Relaxed structures from a DFT study of the C vacancy at the Si core of the basal 30° Shockley partial in SiC (P63mc)

They can include metastable forms and reference structures, such as a clean host or a free molecule. Learned potentials proposed many of the starting structures, and made any amorphous part.

The defect in the dipole's cell (C447Si448), relaxed in r2SCAN:
895
Lattice="19.1785 -20.1684 -0.681 18.2296 20.1684 0.7312 0 0 12.3107" pbc="T T T"
C 20.733 -0.314 0.025
Si 11.87 0.264 0.05
Si 17.155 0.31 0.038
Si 20.825 -2.203 0.139
C 15.402 -0.33 0.092
C 17.267 -17.954 0.19
Si 20.832 -17.335 0.194
C 20.886 -15.445 0.248
C 20.896 -5.357 0.243
Si 19.106 -4.729 0.232
C 19.057 -2.834 0.163
C 24.424 -2.813 0.182
Si 15.495 -2.218 0.197
Si 26.202 -2.179 0.215
C 15.555 -15.426 0.285
Si 19.114 -14.808 0.259
C 19.14 -12.914 0.291
C 24.501 -12.934 0.313
Si 15.588 -12.28 0.326
Si 20.925 -12.293 0.291
C 15.593 -10.397 0.327
C 20.93 -10.402 0.302
Si 17.37 -9.769 0.303
Si 22.712 -9.77 0.322
C 17.361 -7.877 0.286
C 22.703 -7.87 0.315
Si 15.582 -7.258 0.301
Si 20.917 -7.247 0.284
C 15.562 -5.373 0.274
C 26.263 -5.343 0.338
Si 13.782 -4.754 0.314
Si 24.467 -4.714 0.274
C 13.744 -2.861 0.278
Si 10.248 -2.318 0.339
C 13.809 -12.889 0.366
C 10.256 -10.388 0.431
C 26.285 -10.414 0.381
Si 12.035 -9.77 0.379
Si 28.069 -9.778 0.447
C 12.031 -7.889 0.359
Si 10.25 -7.284 0.42
Si 26.275 -7.239 0.379
C 10.246 -5.412 0.424
C 28.061 -7.869 0.47
Si 8.475 -4.785 0.497
Si 29.864 -4.7 0.538
C 8.483 -2.907 0.536
C 31.652 -5.345 0.591
C 29.88 -2.793 0.596
Si 4.992 -2.224 0.65
Si 8.665 0.246 0.592
C 3.212 -2.846 0.664
Si 31.693 -2.185 0.693
C 5.067 -0.33 0.748
Si 3.318 0.31 0.775
Si 35.406 0.325 0.836
C 31.81 -0.283 0.862
Si 30.11 0.472 0.851
C 3.422 2.199 0.872
Si 7.049 2.783 0.938
C 8.848 2.111 0.99
C 30.242 2.323 1.009
Si 33.742 2.855 0.961
C 7.09 4.68 0.995
Si 5.303 5.332 0.963
Si 7.111 7.852 1.039
Si 10.701 5.293 1.122
Si 32.024 5.394 1.068
C 10.691 7.207 1.123
Si 28.496 2.966 1.181
C 28.495 4.824 1.177
C 26.711 7.292 1.24
Si 12.473 7.85 1.205
Si 28.488 7.907 1.179
C 12.462 9.751 1.214
Si 24.926 10.396 1.232
C 24.925 12.278 1.226
Si 12.461 12.925 1.244
C 25.023 2.235 1.338
C 12.501 4.681 1.26
C 23.197 4.741 1.333
Si 16.084 5.348 1.331
Si 26.718 5.412 1.255
C 16.055 7.245 1.286
C 21.39 7.258 1.315
Si 17.831 7.874 1.307
Si 23.161 7.887 1.291
C 17.816 9.764 1.294
C 23.151 9.769 1.27
Si 14.245 10.39 1.26
Si 19.595 10.396 1.295
C 14.244 12.293 1.279
C 19.597 12.291 1.3
Si 17.82 12.915 1.307
Si 23.154 12.906 1.272
C 17.841 14.806 1.337
C 23.168 14.789 1.301
Si 16.068 15.44 1.334
Si 21.403 15.429 1.336
C 14.346 2.189 1.427
C 19.718 2.212 1.437
Si 12.528 2.784 1.357
Si 17.928 2.834 1.434
Si 23.248 2.852 1.39
C 17.873 4.723 1.364
Si 21.417 5.365 1.351
C 16.115 17.337 1.395
Si 17.908 17.964 1.413
Si 19.823 0.317 1.545
Si 25.151 0.341 1.502
C 17.988 19.859 1.493
C 18.071 -0.323 1.581
C 23.394 -0.305 1.552
Si 14.458 0.298 1.605
C 19.927 -17.96 1.718
Si 18.165 -17.326 1.738
C 16.397 -2.845 1.735
C 21.733 -2.827 1.699
Si 18.155 -2.211 1.69
Si 23.507 -2.193 1.698
C 12.666 -0.352 1.697
C 18.215 -15.437 1.793
Si 16.449 -14.798 1.824
Si 21.792 -14.819 1.796
C 21.817 -12.921 1.828
Si 18.253 -12.288 1.835
Si 23.605 -12.301 1.85
C 18.26 -10.4 1.841
Si 20.039 -9.769 1.838
C 14.694 -7.876 1.849
C 20.03 -7.874 1.825
Si 18.248 -7.252 1.818
C 18.226 -5.364 1.782
C 23.577 -5.347 1.818
Si 16.442 -4.738 1.795
Si 21.781 -4.723 1.777
C 27.09 -2.855 1.804
Si 12.829 -2.234 1.81
C 16.472 -12.907 1.856
Si 12.925 -12.266 1.917
C 12.927 -10.39 1.909
C 23.607 -10.405 1.868
Si 14.702 -9.766 1.869
Si 25.391 -9.772 1.911
C 25.382 -7.865 1.916
Si 12.912 -7.263 1.886
Si 23.595 -7.242 1.859
C 12.893 -5.377 1.869
Si 11.112 -4.757 1.946
Si 27.144 -4.722 1.896
Si 9.363 -9.773 1.979
C 9.359 -7.898 1.965
Si 7.586 -7.277 2.025
Si 28.957 -7.235 2.028
C 7.593 -5.401 2.047
C 28.95 -5.334 2.039
C 11.066 -2.831 1.953
Si 5.833 -4.752 2.106
Si 7.661 -2.261 2.118
Si 28.833 -2.151 2.091
Si 32.562 -4.713 2.15
C 5.871 -2.858 2.163
C 32.602 -2.813 2.215
Si 2.338 -2.211 2.213
C 7.823 -0.369 2.196
Si 34.406 -2.196 2.258
C 2.41 -0.316 2.291
Si 0.657 0.318 2.313
Si 6.021 0.284 2.277
C 34.494 -0.299 2.359
Si 32.737 0.348 2.398
C 6.123 2.171 2.444
Si 4.342 2.816 2.429
Si 28.033 0.25 2.461
C 32.848 2.235 2.496
C 4.393 4.708 2.486
Si 9.782 2.724 2.621
Si 31.112 2.908 2.57
C 9.793 4.641 2.626
C 31.135 4.782 2.616
Si 8.002 5.304 2.559
C 8.008 7.215 2.583
C 27.686 2.265 2.712
Si 29.373 5.429 2.703
C 29.379 7.304 2.709
Si 9.793 7.843 2.651
C 9.785 9.748 2.677
Si 11.566 10.389 2.743
Si 25.912 2.856 2.839
C 25.854 4.756 2.81
Si 13.4 5.327 2.801
C 13.377 7.229 2.76
C 24.052 7.267 2.828
Si 15.156 7.865 2.812
Si 25.821 7.9 2.784
C 15.141 9.76 2.806
C 20.486 9.767 2.832
C 25.815 9.775 2.763
Si 16.922 10.394 2.829
Si 22.262 10.398 2.813
C 11.562 12.297 2.767
C 16.923 12.293 2.841
C 22.263 12.287 2.813
Si 15.142 12.919 2.827
Si 20.49 12.913 2.84
C 11.61 2.134 2.899
C 22.372 2.22 2.942
C 15.197 4.712 2.871
C 20.537 4.73 2.901
Si 18.754 5.357 2.895
Si 24.075 5.375 2.854
C 18.725 7.252 2.854
Si 20.498 7.879 2.85
C 15.162 14.813 2.856
C 20.508 14.8 2.869
Si 18.739 15.435 2.885
C 18.784 17.33 2.941
C 26.149 -0.286 3.021
C 17.046 2.204 2.982
Si 15.246 2.822 2.955
Si 20.591 2.841 2.962
C 15.411 -0.334 3.136
C 20.717 -0.316 3.102
Si 17.159 0.309 3.095
Si 22.472 0.325 3.061
C 19.053 -2.835 3.243
Si 20.82 -2.203 3.219
C 17.267 -17.952 3.266
Si 20.834 -17.335 3.269
C 20.887 -15.445 3.325
Si 19.114 -14.808 3.336
C 15.563 -5.374 3.349
C 20.895 -5.357 3.323
Si 19.105 -4.73 3.311
C 13.744 -2.865 3.335
C 24.427 -2.81 3.274
Si 15.495 -2.222 3.262
Si 26.212 -2.159 3.285
Si 11.795 0.254 3.298
C 15.555 -15.424 3.364
C 13.81 -12.889 3.446
C 19.14 -12.913 3.369
C 24.499 -12.93 3.391
Si 15.588 -12.279 3.403
Si 20.925 -12.293 3.368
C 15.593 -10.397 3.402
C 20.93 -10.402 3.38
Si 17.37 -9.769 3.38
Si 22.712 -9.77 3.401
C 12.031 -7.889 3.436
C 17.362 -7.877 3.362
C 22.703 -7.87 3.395
Si 15.583 -7.258 3.378
Si 20.917 -7.248 3.363
C 26.263 -5.337 3.443
Si 13.783 -4.756 3.386
Si 24.468 -4.709 3.359
C 10.256 -10.386 3.51
C 26.286 -10.413 3.461
Si 12.035 -9.769 3.455
Si 28.069 -9.777 3.526
C 28.061 -7.866 3.55
Si 10.25 -7.285 3.488
Si 26.275 -7.234 3.471
C 10.245 -5.415 3.494
Si 8.473 -4.791 3.586
Si 29.862 -4.675 3.597
C 8.471 -2.918 3.647
C 29.878 -2.75 3.638
Si 10.227 -2.317 3.599
C 31.648 -5.336 3.662
C 3.212 -2.846 3.735
Si 4.993 -2.224 3.719
Si 31.692 -2.166 3.743
C 5.077 -0.33 3.791
Si 3.322 0.309 3.832
Si 8.592 0.26 3.842
C 31.786 -0.264 3.894
Si 35.408 0.326 3.907
C 3.425 2.199 3.947
Si 30.049 0.492 3.974
Si 7.035 2.798 4.023
Si 33.742 2.858 4.039
Si 5.299 5.337 4.042
C 8.812 2.135 4.086
C 30.231 2.33 4.132
C 7.082 4.69 4.075
Si 7.111 7.853 4.117
C 10.218 -0.507 4.161
Si 28.478 2.941 4.228
Si 10.702 5.293 4.197
Si 32.025 5.395 4.152
C 10.692 7.207 4.199
C 12.507 4.686 4.332
C 28.489 4.814 4.253
Si 26.717 5.412 4.327
C 26.71 7.294 4.316
Si 12.474 7.85 4.283
Si 28.487 7.91 4.257
C 12.463 9.751 4.292
C 23.15 9.771 4.346
Si 14.244 10.392 4.338
Si 24.926 10.398 4.308
C 24.926 12.28 4.302
Si 12.459 12.93 4.319
Si 23.154 12.906 4.347
C 25.021 2.238 4.401
Si 12.542 2.794 4.429
C 17.872 4.722 4.442
C 23.195 4.742 4.408
Si 16.082 5.346 4.409
Si 21.416 5.365 4.426
C 16.055 7.244 4.363
C 21.39 7.259 4.392
Si 17.83 7.874 4.385
Si 23.159 7.889 4.366
C 17.816 9.764 4.371
Si 19.595 10.396 4.372
C 14.242 12.296 4.356
C 19.597 12.291 4.378
Si 17.82 12.915 4.385
C 17.841 14.806 4.414
C 23.168 14.79 4.374
Si 16.068 15.442 4.409
Si 21.403 15.429 4.411
Si 25.158 0.342 4.507
C 14.363 2.19 4.499
C 19.715 2.211 4.516
Si 17.925 2.832 4.512
Si 23.246 2.851 4.455
C 16.115 17.338 4.467
Si 17.908 17.964 4.489
C 23.387 -0.299 4.599
Si 19.811 0.316 4.623
C 17.988 19.86 4.569
C 18.052 -0.321 4.662
Si 14.543 0.297 4.667
C 19.93 -17.961 4.795
Si 18.167 -17.328 4.814
C 16.386 -2.842 4.814
C 21.731 -2.826 4.778
Si 18.147 -2.21 4.769
Si 23.502 -2.184 4.77
C 12.851 -0.367 4.754
C 18.216 -15.438 4.87
Si 16.449 -14.798 4.903
Si 21.789 -14.815 4.875
C 16.471 -12.906 4.934
C 21.816 -12.918 4.906
Si 18.253 -12.288 4.913
Si 23.605 -12.301 4.928
C 18.259 -10.4 4.918
C 23.607 -10.405 4.947
Si 14.707 -9.771 4.947
Si 20.038 -9.77 4.916
C 14.705 -7.889 4.926
C 20.028 -7.874 4.903
Si 18.246 -7.252 4.896
Si 23.593 -7.241 4.938
C 12.927 -5.416 4.947
C 18.222 -5.364 4.861
C 23.575 -5.347 4.898
Si 16.437 -4.736 4.873
Si 21.781 -4.722 4.856
C 27.182 -2.749 4.896
Si 12.875 -2.261 4.884
Si 12.925 -12.265 4.996
C 12.928 -10.389 4.987
Si 25.39 -9.772 4.992
C 9.362 -7.89 5.044
C 25.381 -7.865 5
Si 12.929 -7.283 4.963
Si 11.152 -4.837 5.02
Si 27.177 -4.671 4.978
C 11.167 -3.008 5.022
Si 9.364 -9.77 5.058
Si 7.585 -7.279 5.104
Si 28.96 -7.224 5.102
C 7.585 -5.406 5.127
C 28.964 -5.316 5.113
Si 5.823 -4.758 5.184
Si 32.563 -4.712 5.22
C 5.838 -2.872 5.243
Si 7.598 -2.253 5.2
Si 29 -2.129 5.19
C 32.605 -2.81 5.275
Si 2.345 -2.211 5.29
Si 34.409 -2.195 5.327
C 7.612 -0.36 5.296
C 2.429 -0.315 5.367
C 34.497 -0.299 5.422
Si 0.666 0.317 5.388
Si 5.925 0.3 5.368
C 29.143 -0.238 5.485
Si 32.74 0.348 5.451
C 6.099 2.184 5.524
Si 4.331 2.828 5.509
C 32.849 2.235 5.572
C 4.387 4.716 5.565
Si 8.004 5.305 5.636
Si 9.801 2.737 5.688
Si 31.111 2.905 5.656
C 9.799 4.649 5.702
C 31.137 4.782 5.702
C 8.009 7.216 5.662
Si 9.794 7.844 5.729
C 27.6 2.381 5.789
Si 29.375 5.43 5.772
C 13.376 7.227 5.839
C 29.379 7.304 5.784
C 9.786 9.749 5.755
C 25.816 9.778 5.841
Si 11.567 10.392 5.82
C 11.563 12.301 5.844
C 10.244 -0.516 5.901
Si 25.846 2.924 5.91
C 25.827 4.794 5.887
Si 13.398 5.324 5.882
Si 24.058 5.395 5.931
C 18.725 7.253 5.931
C 24.045 7.28 5.905
Si 15.155 7.865 5.889
Si 20.498 7.88 5.927
Si 25.819 7.903 5.86
C 15.141 9.759 5.883
C 20.486 9.768 5.91
Si 16.922 10.394 5.907
Si 22.262 10.399 5.89
C 16.924 12.292 5.918
C 22.264 12.289 5.89
Si 15.143 12.919 5.904
Si 20.49 12.913 5.917
C 15.162 14.814 5.932
C 20.51 14.801 5.946
C 11.641 2.152 5.959
C 22.376 2.223 6.018
Si 15.243 2.821 6.035
Si 20.593 2.842 6.038
C 15.195 4.711 5.952
C 20.538 4.731 5.977
Si 18.754 5.357 5.972
Si 18.74 15.436 5.962
C 18.786 17.331 6.017
C 25.955 -0.297 6.076
Si 22.477 0.329 6.125
Si 27.584 0.563 6.148
C 17.045 2.205 6.064
C 15.403 -0.33 6.247
C 20.722 -0.315 6.175
Si 11.871 0.264 6.205
Si 17.156 0.31 6.194
C 17.268 -17.954 6.343
Si 20.832 -17.335 6.349
C 19.053 -2.835 6.319
C 24.429 -2.81 6.346
Si 20.82 -2.203 6.295
C 15.555 -15.426 6.442
C 20.886 -15.445 6.403
Si 19.114 -14.809 6.415
C 19.141 -12.914 6.446
Si 20.925 -12.293 6.447
C 17.361 -7.877 6.441
Si 20.916 -7.248 6.44
C 15.562 -5.373 6.43
C 20.893 -5.358 6.401
Si 19.104 -4.73 6.388
Si 24.468 -4.706 6.434
C 13.744 -2.861 6.434
Si 15.495 -2.218 6.352
Si 26.206 -2.15 6.356
C 13.809 -12.889 6.525
C 24.501 -12.933 6.468
Si 15.587 -12.28 6.483
C 15.593 -10.397 6.482
C 20.93 -10.402 6.458
C 26.287 -10.412 6.538
Si 12.035 -9.769 6.534
Si 17.37 -9.769 6.459
Si 22.712 -9.769 6.479
C 12.031 -7.888 6.514
C 22.702 -7.869 6.473
Si 15.582 -7.258 6.456
Si 26.279 -7.221 6.544
C 26.273 -5.31 6.513
Si 13.782 -4.754 6.469
Si 10.248 -2.318 6.494
C 10.256 -10.388 6.588
Si 28.069 -9.773 6.602
C 28.063 -7.859 6.625
Si 10.25 -7.284 6.576
C 10.246 -5.412 6.579
C 31.661 -5.344 6.74
Si 8.475 -4.785 6.653
Si 29.882 -4.692 6.682
C 8.483 -2.907 6.692
C 29.924 -2.79 6.731
Si 8.665 0.246 6.748
C 3.21 -2.846 6.819
Si 4.991 -2.224 6.805
Si 31.737 -2.184 6.827
C 5.067 -0.33 6.903
Si 3.317 0.309 6.931
C 31.871 -0.288 6.976
Si 35.406 0.324 6.981
Si 30.142 0.361 7.042
C 3.422 2.199 7.027
C 8.848 2.111 7.145
Si 7.049 2.783 7.093
Si 33.743 2.853 7.115
Si 5.303 5.333 7.119
C 30.209 2.257 7.179
C 7.09 4.68 7.151
Si 32.024 5.394 7.231
Si 7.112 7.853 7.195
Si 28.486 2.978 7.307
C 28.495 4.832 7.328
Si 10.701 5.293 7.278
C 10.692 7.208 7.278
Si 28.488 7.907 7.335
C 12.502 4.681 7.416
Si 26.714 5.419 7.405
C 16.055 7.245 7.44
C 26.71 7.297 7.394
Si 12.474 7.851 7.361
Si 23.157 7.893 7.446
C 12.463 9.753 7.369
C 17.817 9.764 7.448
C 23.149 9.773 7.425
Si 14.246 10.39 7.415
Si 19.595 10.397 7.449
Si 24.925 10.397 7.387
C 14.246 12.293 7.434
C 24.925 12.279 7.381
Si 12.465 12.927 7.397
Si 23.154 12.906 7.427
C 25.011 2.247 7.487
Si 12.529 2.784 7.512
Si 23.236 2.859 7.54
C 17.874 4.724 7.519
C 23.19 4.748 7.487
Si 16.084 5.348 7.486
Si 21.412 5.368 7.506
C 21.387 7.261 7.47
Si 17.831 7.874 7.462
C 19.598 12.291 7.455
Si 17.82 12.915 7.462
C 17.841 14.806 7.491
C 23.167 14.79 7.457
Si 16.067 15.441 7.486
Si 21.402 15.429 7.491
C 16.114 17.339 7.542
Si 25.084 0.346 7.616
C 14.347 2.189 7.582
C 19.72 2.213 7.594
Si 17.929 2.834 7.59
Si 17.907 17.964 7.565
C 17.988 19.859 7.642
C 18.072 -0.322 7.739
C 23.356 -0.305 7.7
Si 19.824 0.318 7.702
Si 18.154 -2.211 7.847
Si 14.459 0.298 7.761
C 19.927 -17.962 7.873
Si 18.166 -17.329 7.892
C 18.216 -15.439 7.948
C 18.224 -5.364 7.939
Si 21.78 -4.723 7.933
C 16.396 -2.845 7.891
C 21.731 -2.828 7.856
Si 23.503 -2.19 7.851
C 12.667 -0.352 7.853
Si 16.45 -14.8 7.979
Si 21.792 -14.819 7.952
C 16.473 -12.908 8.011
C 21.818 -12.92 7.983
Si 18.253 -12.288 7.99
Si 23.606 -12.3 8.005
C 18.259 -10.401 7.996
C 23.608 -10.404 8.023
Si 14.702 -9.766 8.024
Si 20.038 -9.77 7.994
C 14.693 -7.876 8.004
C 20.028 -7.874 7.981
Si 12.911 -7.263 8.041
Si 18.247 -7.252 7.973
Si 23.594 -7.239 8.015
C 12.893 -5.377 8.025
C 23.577 -5.343 7.975
Si 16.441 -4.738 7.951
C 27.203 -2.729 7.971
Si 12.829 -2.234 7.965
Si 12.925 -12.265 8.073
C 12.926 -10.39 8.065
Si 9.363 -9.774 8.135
Si 25.392 -9.769 8.067
C 9.359 -7.898 8.12
C 25.384 -7.858 8.072
Si 11.112 -4.757 8.101
Si 27.184 -4.663 8.055
C 11.067 -2.831 8.108
Si 7.586 -7.277 8.18
Si 28.961 -7.227 8.181
C 7.593 -5.401 8.202
C 28.969 -5.32 8.193
Si 5.832 -4.752 8.261
Si 32.57 -4.72 8.305
C 5.87 -2.858 8.319
Si 7.661 -2.261 8.273
Si 29.046 -2.16 8.279
C 32.619 -2.821 8.368
Si 2.336 -2.211 8.369
Si 34.418 -2.199 8.412
C 7.822 -0.369 8.351
C 2.408 -0.316 8.447
Si 6.02 0.284 8.432
C 34.515 -0.303 8.511
Si 0.654 0.317 8.468
Si 32.763 0.336 8.542
Si 27.645 0.55 8.509
C 29.285 -0.291 8.581
C 6.123 2.171 8.6
C 32.849 2.226 8.647
Si 4.341 2.816 8.584
C 4.393 4.708 8.642
Si 31.101 2.875 8.717
Si 8.002 5.304 8.714
C 8.009 7.215 8.739
Si 9.783 2.724 8.776
C 9.793 4.641 8.781
C 31.132 4.762 8.771
Si 9.793 7.845 8.806
C 9.786 9.751 8.831
C 27.633 2.366 8.878
Si 29.374 5.42 8.86
C 13.378 7.229 8.915
C 29.378 7.298 8.867
Si 25.82 7.901 8.94
C 25.815 9.775 8.919
Si 11.567 10.391 8.898
C 11.565 12.3 8.922
Si 25.865 2.914 8.996
C 15.197 4.712 9.026
C 25.835 4.787 8.964
Si 13.4 5.327 8.957
Si 24.062 5.392 9.01
C 18.725 7.253 9.009
C 24.047 7.278 8.983
Si 15.156 7.865 8.967
Si 20.497 7.881 9.006
C 15.142 9.759 8.961
C 20.485 9.768 8.988
Si 16.923 10.394 8.985
Si 22.261 10.399 8.969
C 16.926 12.291 8.996
C 22.263 12.288 8.969
Si 15.146 12.917 8.982
Si 20.489 12.913 8.995
C 15.167 14.81 9.011
C 20.507 14.8 9.024
Si 18.738 15.435 9.04
C 11.61 2.134 9.054
C 17.047 2.205 9.138
C 22.374 2.224 9.102
Si 15.247 2.822 9.11
Si 20.591 2.843 9.12
C 20.537 4.732 9.057
Si 18.754 5.358 9.051
C 18.78 17.33 9.096
C 26.076 -0.253 9.174
Si 22.473 0.33 9.224
C 15.412 -0.334 9.292
C 20.721 -0.314 9.265
Si 17.161 0.31 9.252
C 17.268 -17.956 9.422
Si 20.833 -17.336 9.425
C 19.054 -2.834 9.399
C 24.449 -2.797 9.42
Si 15.495 -2.222 9.418
Si 20.82 -2.203 9.375
Si 26.237 -2.13 9.44
C 15.556 -15.428 9.517
C 20.887 -15.446 9.481
Si 19.114 -14.81 9.492
C 19.141 -12.914 9.524
C 24.499 -12.93 9.546
Si 20.925 -12.293 9.524
C 20.93 -10.402 9.535
Si 17.37 -9.769 9.536
C 17.361 -7.877 9.518
C 22.701 -7.871 9.548
Si 15.582 -7.258 9.534
Si 20.916 -7.248 9.518
C 15.563 -5.374 9.504
C 20.893 -5.357 9.478
Si 13.783 -4.756 9.542
Si 19.104 -4.729 9.466
Si 24.475 -4.699 9.509
C 13.745 -2.865 9.491
Si 11.795 0.254 9.453
C 13.81 -12.89 9.598
Si 15.588 -12.28 9.557
C 15.593 -10.398 9.557
C 26.287 -10.414 9.614
Si 12.035 -9.769 9.61
Si 22.712 -9.77 9.555
C 12.031 -7.889 9.592
Si 10.25 -7.285 9.644
Si 26.28 -7.222 9.619
C 10.245 -5.415 9.649
C 26.276 -5.31 9.584
C 10.256 -10.388 9.665
Si 28.069 -9.775 9.679
C 28.063 -7.862 9.702
Si 8.472 -4.791 9.741
C 31.663 -5.349 9.822
Si 29.884 -4.705 9.769
C 8.471 -2.918 9.802
C 29.928 -2.808 9.826
Si 10.227 -2.317 9.755
C 3.211 -2.846 9.891
Si 4.992 -2.224 9.874
Si 31.738 -2.187 9.916
C 5.076 -0.33 9.947
Si 3.321 0.309 9.988
Si 8.592 0.26 9.997
C 31.869 -0.291 10.07
Si 35.407 0.322 10.069
Si 30.127 0.36 10.117
C 3.424 2.198 10.102
C 8.812 2.135 10.241
Si 7.035 2.798 10.178
Si 33.744 2.851 10.19
C 7.082 4.69 10.23
Si 5.299 5.337 10.197
C 10.218 -0.507 10.316
C 30.223 2.249 10.259
Si 32.025 5.393 10.298
Si 7.112 7.852 10.271
Si 28.491 2.916 10.405
C 28.491 4.794 10.415
Si 10.702 5.293 10.352
C 10.692 7.207 10.354
Si 12.474 7.85 10.438
Si 28.488 7.908 10.413
C 12.463 9.751 10.447
C 12.507 4.686 10.487
Si 26.718 5.408 10.486
C 16.055 7.244 10.519
C 21.389 7.26 10.548
C 26.713 7.29 10.473
Si 17.831 7.874 10.541
Si 23.158 7.891 10.524
C 17.816 9.764 10.527
C 23.15 9.772 10.503
Si 14.246 10.389 10.493
Si 19.595 10.396 10.528
Si 24.926 10.397 10.465
C 14.247 12.291 10.512
C 19.598 12.291 10.534
C 24.926 12.28 10.458
Si 12.466 12.923 10.476
Si 17.821 12.915 10.541
Si 23.154 12.906 10.503
C 23.167 14.79 10.53
C 25.024 2.255 10.569
Si 12.541 2.794 10.584
Si 23.244 2.858 10.62
C 17.872 4.722 10.598
C 23.194 4.746 10.565
Si 16.082 5.346 10.565
Si 21.415 5.367 10.584
C 17.841 14.806 10.57
Si 16.068 15.44 10.568
Si 21.402 15.429 10.567
C 16.113 17.337 10.629
Si 17.907 17.963 10.648
Si 25.165 0.368 10.698
C 14.363 2.19 10.654
C 19.717 2.212 10.673
Si 17.926 2.832 10.668
C 17.987 19.858 10.729
C 18.055 -0.321 10.82
C 23.408 -0.296 10.774
Si 14.542 0.297 10.823
Si 19.815 0.317 10.784
C 21.737 -2.824 10.928
Si 18.149 -2.21 10.925
Si 23.511 -2.186 10.923
C 12.851 -0.366 10.909
C 19.93 -17.962 10.951
Si 18.166 -17.329 10.971
C 18.216 -15.439 11.026
Si 21.789 -14.815 11.03
C 18.222 -5.363 11.016
C 23.577 -5.346 11.045
Si 16.437 -4.736 11.029
Si 21.783 -4.721 11.007
C 16.387 -2.841 10.97
Si 12.875 -2.261 11.039
Si 16.449 -14.799 11.056
C 16.471 -12.907 11.088
C 21.816 -12.919 11.061
Si 12.925 -12.267 11.148
Si 18.253 -12.288 11.068
Si 23.605 -12.301 11.083
C 12.927 -10.391 11.142
C 18.259 -10.4 11.074
C 23.607 -10.406 11.101
Si 14.707 -9.772 11.102
Si 20.038 -9.77 11.071
Si 25.39 -9.774 11.141
C 14.704 -7.89 11.082
C 20.028 -7.874 11.058
C 25.381 -7.867 11.143
Si 12.929 -7.283 11.119
Si 18.246 -7.252 11.051
Si 23.594 -7.241 11.089
C 12.927 -5.416 11.102
Si 27.179 -4.675 11.132
C 27.191 -2.741 11.053
Si 9.364 -9.77 11.213
C 9.362 -7.89 11.199
Si 11.152 -4.837 11.175
C 11.167 -3.008 11.177
Si 7.584 -7.279 11.259
Si 28.958 -7.233 11.261
C 7.585 -5.406 11.282
C 28.963 -5.329 11.273
Si 5.823 -4.758 11.339
Si 32.564 -4.719 11.388
C 5.838 -2.872 11.398
Si 7.598 -2.253 11.355
Si 2.345 -2.211 11.447
Si 29.021 -2.154 11.351
C 32.605 -2.818 11.461
Si 34.409 -2.2 11.498
C 7.612 -0.36 11.451
C 2.428 -0.316 11.524
Si 0.665 0.316 11.547
Si 5.925 0.3 11.523
C 29.214 -0.268 11.605
C 34.499 -0.303 11.601
Si 32.745 0.341 11.623
C 6.099 2.185 11.68
C 32.853 2.228 11.726
Si 4.331 2.827 11.664
C 4.387 4.716 11.72
Si 9.801 2.737 11.843
Si 31.118 2.901 11.777
C 31.138 4.779 11.84
Si 8.004 5.305 11.791
C 8.009 7.215 11.816
C 9.799 4.649 11.857
Si 29.375 5.422 11.929
C 29.379 7.299 11.94
Si 9.793 7.843 11.884
C 9.786 9.748 11.909
C 27.624 2.329 11.976
C 25.838 4.781 12.047
Si 13.398 5.324 12.038
C 13.376 7.227 11.994
Si 15.155 7.864 12.045
Si 25.821 7.9 12.017
C 15.141 9.758 12.039
C 25.816 9.776 11.996
Si 11.567 10.389 11.976
Si 22.262 10.398 12.047
C 11.564 12.298 12
C 22.264 12.289 12.046
C 10.244 -0.516 12.056
C 11.641 2.152 12.114
Si 25.863 2.906 12.085
C 15.195 4.711 12.107
C 20.54 4.73 12.135
Si 18.755 5.357 12.129
Si 24.065 5.388 12.089
C 18.726 7.252 12.087
C 24.049 7.275 12.06
Si 20.499 7.88 12.084
C 20.486 9.767 12.066
Si 16.923 10.393 12.063
C 16.924 12.291 12.075
Si 15.144 12.917 12.061
Si 20.49 12.913 12.073
C 15.164 14.811 12.091
C 20.51 14.801 12.102
Si 18.74 15.436 12.118
C 17.044 2.205 12.219
C 22.38 2.222 12.179
Si 15.242 2.821 12.191
Si 20.595 2.841 12.197
C 18.786 17.331 12.175
C 26.044 -0.288 12.286
Si 22.493 0.328 12.296
Si 27.707 0.511 12.326
